Relaxed structures from a DFT study of SiCl2 adsorbed on Si(100)-(2×1), with one Cl on each dimer atom

They can include metastable forms and reference structures, such as a clean host or a free molecule. Learned potentials proposed many of the starting structures, and made any amorphous part.

A slab (Cl10H16Si57), relaxed in r2SCAN+rVV10 with the first 32 atoms held:
83
Lattice="10.8715 0 0 0 10.8715 0 0 0 32" pbc="T T F"
H 0.805 0.805 5.004
H 6.24 0.804 5
H 1.913 1.913 5.004
H 7.35 1.914 5
H 3.523 3.523 5.004
H 8.958 3.522 5
H 4.63 4.63 5.004
H 10.068 4.632 5
H 0.804 6.24 5
H 6.241 6.241 5.004
H 7.348 7.348 5.004
H 1.914 7.35 5
H 3.522 8.958 5
H 8.959 8.959 5.004
H 4.632 10.068 5
H 10.066 10.066 5.004
Si 0 0 5.927
Si 5.436 0 5.927
Si 2.718 2.718 5.927
Si 8.154 2.718 5.927
Si 0 5.436 5.927
Si 5.436 5.436 5.927
Si 2.718 8.154 5.927
Si 8.154 8.154 5.927
Si 4.077 1.359 7.286
Si 9.513 1.359 7.286
Si 1.359 4.077 7.286
Si 6.795 4.077 7.286
Si 4.077 6.795 7.286
Si 9.513 6.795 7.286
Si 1.359 9.513 7.286
Si 6.795 9.513 7.286
Si 8.132 0.022 8.642
Si 5.458 2.696 8.643
Si 10.851 2.739 8.643
Si 8.176 5.414 8.643
Si 2.696 5.458 8.642
Si 0.023 8.132 8.643
Si 5.414 8.176 8.642
Si 2.74 10.85 8.644
Si 1.359 1.359 9.924
Si 4.075 4.077 9.922
Si 6.795 6.796 9.921
Si 9.514 9.515 9.921
Si 6.795 1.358 10.077
Si 9.514 4.076 10.077
Si 1.361 6.795 10.078
Si 4.077 9.512 10.078
Si 0 0 11.247
Si 2.717 2.718 11.246
Si 5.434 5.438 11.242
Si 8.154 8.157 11.24
Si 5.436 -0.001 11.475
Si 8.156 2.715 11.472
Si 0.003 5.434 11.473
Si 2.718 8.153 11.477
Si 9.579 1.292 12.729
Si 4.01 1.423 12.725
Si 1.425 4.01 12.729
Si 6.726 4.137 12.716
Si 4.142 6.727 12.728
Si 9.451 6.865 12.716
Si 6.863 9.448 12.726
Si 1.292 9.577 12.728
Si 2.215 0.502 13.941
Si 0.503 2.214 13.944
Si 4.933 3.219 13.937
Si 3.222 4.931 13.943
Si 7.65 5.939 13.913
Si 5.941 7.651 13.938
Si 10.366 8.657 13.943
Si 8.656 10.369 13.945
Cl 8.2 5.422 15.842
Cl 2.718 0.004 15.873
Cl 0.005 2.707 15.878
Cl 5.451 2.715 15.865
Cl 2.729 5.428 15.877
Cl 5.468 8.144 15.879
Cl 10.855 8.153 15.876
Cl 8.159 10.864 15.877
Si 6.217 5.415 18.367
Cl 7.362 3.765 18.952
Cl 7.365 6.99 19.117

A slab (Cl10H16Si57), relaxed in r2SCAN+rVV10 with the first 32 atoms held:
83
Lattice="10.8715 0 0 0 10.8715 0 0 0 32" pbc="T T F"
H 0.805 0.805 5.004
H 6.24 0.804 5
H 1.913 1.913 5.004
H 7.35 1.914 5
H 3.523 3.523 5.004
H 8.958 3.522 5
H 4.63 4.63 5.004
H 10.068 4.632 5
H 0.804 6.24 5
H 6.241 6.241 5.004
H 7.348 7.348 5.004
H 1.914 7.35 5
H 3.522 8.958 5
H 8.959 8.959 5.004
H 4.632 10.068 5
H 10.066 10.066 5.004
Si 0 0 5.927
Si 5.436 0 5.927
Si 2.718 2.718 5.927
Si 8.154 2.718 5.927
Si 0 5.436 5.927
Si 5.436 5.436 5.927
Si 2.718 8.154 5.927
Si 8.154 8.154 5.927
Si 4.077 1.359 7.286
Si 9.513 1.359 7.286
Si 1.359 4.077 7.286
Si 6.795 4.077 7.286
Si 4.077 6.795 7.286
Si 9.513 6.795 7.286
Si 1.359 9.513 7.286
Si 6.795 9.513 7.286
Si 8.132 0.022 8.643
Si 5.458 2.696 8.643
Si 10.85 2.74 8.643
Si 8.176 5.414 8.642
Si 2.696 5.458 8.643
Si 0.021 8.133 8.643
Si 5.414 8.176 8.643
Si 2.74 10.85 8.642
Si 1.359 1.358 9.922
Si 4.078 4.077 9.921
Si 6.797 6.796 9.921
Si 9.512 9.512 9.924
Si 6.794 1.359 10.078
Si 9.512 4.077 10.077
Si 1.359 6.795 10.077
Si 4.077 9.514 10.077
Si 0 -0.001 11.245
Si 2.72 2.716 11.242
Si 5.439 5.436 11.241
Si 8.153 8.154 11.247
Si 5.436 0 11.477
Si 8.153 2.718 11.475
Si 10.869 5.438 11.472
Si 2.716 8.156 11.473
Si 9.577 1.292 12.725
Si 4.009 1.424 12.728
Si 1.42 4.008 12.717
Si 6.73 4.145 12.725
Si 4.146 6.733 12.717
Si 9.446 6.861 12.728
Si 6.859 9.446 12.729
Si 1.292 9.578 12.728
Si 2.212 0.504 13.943
Si 0.501 2.215 13.937
Si 4.933 3.223 13.937
Si 3.221 4.932 13.915
Si 7.651 5.938 13.944
Si 5.939 7.648 13.943
Si 10.368 8.656 13.944
Si 8.657 10.368 13.941
Cl 2.708 5.478 15.846
Cl 2.708 0.011 15.877
Cl 5.426 2.747 15.878
Cl 10.869 2.732 15.865
Cl 8.147 5.44 15.877
Cl 5.436 8.137 15.876
Cl 10.863 8.156 15.877
Cl 8.159 10.87 15.874
Si 2.696 3.47 18.366
Cl 1.057 4.626 18.964
Cl 4.281 4.595 19.127

A slab (Cl10H16Si57), relaxed in r2SCAN+rVV10 with the first 32 atoms held:
83
Lattice="10.8715 0 0 0 10.8715 0 0 0 32" pbc="T T F"
H 0.805 0.805 5.004
H 6.24 0.804 5
H 1.913 1.913 5.004
H 7.35 1.914 5
H 3.523 3.523 5.004
H 8.958 3.522 5
H 4.63 4.63 5.004
H 10.068 4.632 5
H 0.804 6.24 5
H 6.241 6.241 5.004
H 7.348 7.348 5.004
H 1.914 7.35 5
H 3.522 8.958 5
H 8.959 8.959 5.004
H 4.632 10.068 5
H 10.066 10.066 5.004
Si 0 0 5.927
Si 5.436 0 5.927
Si 2.718 2.718 5.927
Si 8.154 2.718 5.927
Si 0 5.436 5.927
Si 5.436 5.436 5.927
Si 2.718 8.154 5.927
Si 8.154 8.154 5.927
Si 4.077 1.359 7.286
Si 9.513 1.359 7.286
Si 1.359 4.077 7.286
Si 6.795 4.077 7.286
Si 4.077 6.795 7.286
Si 9.513 6.795 7.286
Si 1.359 9.513 7.286
Si 6.795 9.513 7.286
Si 8.132 0.022 8.643
Si 5.458 2.696 8.642
Si 10.85 2.74 8.642
Si 8.175 5.415 8.644
Si 2.696 5.458 8.643
Si 0.022 8.132 8.642
Si 5.415 8.175 8.643
Si 2.741 10.849 8.643
Si 1.359 1.359 9.92
Si 4.079 4.079 9.921
Si 6.795 6.795 9.926
Si 9.511 9.511 9.921
Si 6.794 1.359 10.077
Si 9.512 4.077 10.077
Si 1.359 6.796 10.077
Si 4.078 9.512 10.078
Si 2.721 2.718 11.239
Si 5.435 5.436 11.248
Si 8.154 8.155 11.248
Si 0 10.869 11.239
Si 5.437 0 11.475
Si 8.152 2.72 11.473
Si 10.87 5.438 11.473
Si 2.719 8.153 11.475
Si 9.575 1.289 12.716
Si 4.011 1.427 12.722
Si 1.429 4.015 12.716
Si 6.729 4.142 12.729
Si 4.141 6.729 12.73
Si 9.447 6.861 12.729
Si 6.861 9.449 12.73
Si 1.291 9.578 12.722
Si 2.218 0.5 13.935
Si 0.507 2.211 13.912
Si 4.932 3.219 13.942
Si 3.221 4.93 13.943
Si 7.649 5.941 13.942
Si 5.938 7.652 13.942
Si 10.371 8.657 13.942
Si 8.66 10.368 13.943
Cl 10.822 2.767 15.836
Cl 2.718 -0.001 15.862
Cl 8.18 0 15.879
Cl 5.42 2.717 15.876
Cl 2.718 5.41 15.879
Cl 8.14 5.45 15.88
Cl 5.441 8.149 15.875
Cl 0.001 8.168 15.876
Cl 0.319 0.092 18.649
Cl 2.612 2.375 18.664
Si 0.546 2.156 18.849

A slab (Cl10H16Si57), relaxed in r2SCAN+rVV10 with the first 32 atoms held:
83
Lattice="10.8715 0 0 0 10.8715 0 0 0 32" pbc="T T F"
H 0.805 0.805 5.004
H 6.24 0.804 5
H 1.913 1.913 5.004
H 7.35 1.914 5
H 3.523 3.523 5.004
H 8.958 3.522 5
H 4.63 4.63 5.004
H 10.068 4.632 5
H 0.804 6.24 5
H 6.241 6.241 5.004
H 7.348 7.348 5.004
H 1.914 7.35 5
H 3.522 8.958 5
H 8.959 8.959 5.004
H 4.632 10.068 5
H 10.066 10.066 5.004
Si 0 0 5.927
Si 5.436 0 5.927
Si 2.718 2.718 5.927
Si 8.154 2.718 5.927
Si 0 5.436 5.927
Si 5.436 5.436 5.927
Si 2.718 8.154 5.927
Si 8.154 8.154 5.927
Si 4.077 1.359 7.286
Si 9.513 1.359 7.286
Si 1.359 4.077 7.286
Si 6.795 4.077 7.286
Si 4.077 6.795 7.286
Si 9.513 6.795 7.286
Si 1.359 9.513 7.286
Si 6.795 9.513 7.286
Si 8.127 0.027 8.638
Si 5.448 2.706 8.644
Si 10.851 2.742 8.636
Si 8.18 5.415 8.647
Si 2.697 5.458 8.649
Si 0.03 8.124 8.64
Si 5.412 8.175 8.636
Si 2.739 10.846 8.647
Si 1.358 1.368 9.916
Si 4.071 4.082 9.941
Si 6.787 6.796 9.916
Si 9.517 9.51 9.896
Si 6.785 1.369 10.068
Si 9.536 4.086 10.079
Si 1.364 6.791 10.092
Si 4.068 9.489 10.079
Si 8.16 8.156 11.212
Si -0.001 10.865 11.214
Si 2.697 2.728 11.26
Si 5.428 5.456 11.26
Si 8.155 2.737 11.446
Si 5.417 10.87 11.446
Si 0.024 5.432 11.509
Si 2.722 8.13 11.51
Si 9.571 1.299 12.667
Si 3.984 1.402 12.703
Si 6.751 4.168 12.705
Si 9.439 6.87 12.709
Si 6.856 9.454 12.667
Si 1.285 9.586 12.712
Si 1.455 4.014 12.804
Si 4.142 6.698 12.802
Si 0.454 2.209 13.93
Si 5.005 3.147 13.882
Si 5.946 7.699 13.93
Si 10.324 8.7 13.89
Si 8.629 10.397 13.881
Si 2.186 0.502 13.951
Si 7.654 5.968 13.95
Si 3.291 4.865 14.074
Cl 5.765 2.375 15.638
Cl 10.569 2.708 15.778
Cl 5.445 8.456 15.777
Cl 8.199 10.827 15.844
Cl 8.259 5.493 15.859
Cl 10.685 8.333 15.877
Cl 2.662 10.783 15.864
Si 3.194 4.988 16.434
Cl 5.062 5.415 17.123
Cl 2.716 3.144 17.151
Cl 1.909 6.331 17.238

A slab (Cl10H16Si57), relaxed in r2SCAN+rVV10 with the first 32 atoms held:
83
Lattice="10.8715 0 0 0 10.8715 0 0 0 32" pbc="T T F"
H 0.805 0.805 5.004
H 6.24 0.804 5
H 1.913 1.913 5.004
H 7.35 1.914 5
H 3.523 3.523 5.004
H 8.958 3.522 5
H 4.63 4.63 5.004
H 10.068 4.632 5
H 0.804 6.24 5
H 6.241 6.241 5.004
H 7.348 7.348 5.004
H 1.914 7.35 5
H 3.522 8.958 5
H 8.959 8.959 5.004
H 4.632 10.068 5
H 10.066 10.066 5.004
Si 0 0 5.927
Si 5.436 0 5.927
Si 2.718 2.718 5.927
Si 8.154 2.718 5.927
Si 0 5.436 5.927
Si 5.436 5.436 5.927
Si 2.718 8.154 5.927
Si 8.154 8.154 5.927
Si 4.077 1.359 7.286
Si 9.513 1.359 7.286
Si 1.359 4.077 7.286
Si 6.795 4.077 7.286
Si 4.077 6.795 7.286
Si 9.513 6.795 7.286
Si 1.359 9.513 7.286
Si 6.795 9.513 7.286
Si 8.128 0.027 8.638
Si 5.448 2.706 8.644
Si 10.851 2.742 8.636
Si 8.18 5.414 8.647
Si 2.697 5.457 8.649
Si 0.031 8.124 8.64
Si 5.412 8.175 8.636
Si 2.74 10.846 8.647
Si 1.358 1.368 9.917
Si 4.072 4.082 9.942
Si 6.786 6.795 9.916
Si 9.516 9.509 9.896
Si 6.786 1.369 10.068
Si 9.536 4.086 10.079
Si 1.364 6.79 10.092
Si 4.068 9.489 10.079
Si 8.16 8.156 11.213
Si 10.87 10.865 11.214
Si 2.697 2.727 11.261
Si 5.428 5.455 11.261
Si 8.156 2.737 11.447
Si 5.418 10.869 11.446
Si 0.025 5.432 11.51
Si 2.723 8.129 11.51
Si 9.572 1.298 12.668
Si 3.986 1.402 12.703
Si 6.752 4.169 12.705
Si 9.44 6.87 12.709
Si 6.856 9.454 12.668
Si 1.285 9.585 12.711
Si 1.456 4.014 12.805
Si 4.142 6.698 12.803
Si 0.457 2.207 13.931
Si 5.006 3.147 13.883
Si 5.947 7.699 13.931
Si 10.326 8.699 13.89
Si 8.63 10.396 13.883
Si 2.187 0.501 13.95
Si 7.655 5.968 13.952
Si 3.291 4.864 14.076
Cl 5.769 2.375 15.638
Cl 10.58 2.697 15.785
Cl 5.44 8.461 15.776
Cl 8.201 10.823 15.846
Cl 8.262 5.487 15.858
Cl 10.693 8.331 15.875
Cl 2.66 10.781 15.864
Si 3.191 4.979 16.437
Cl 5.055 5.426 17.124
Cl 2.734 3.13 17.152
Cl 1.891 6.305 17.245
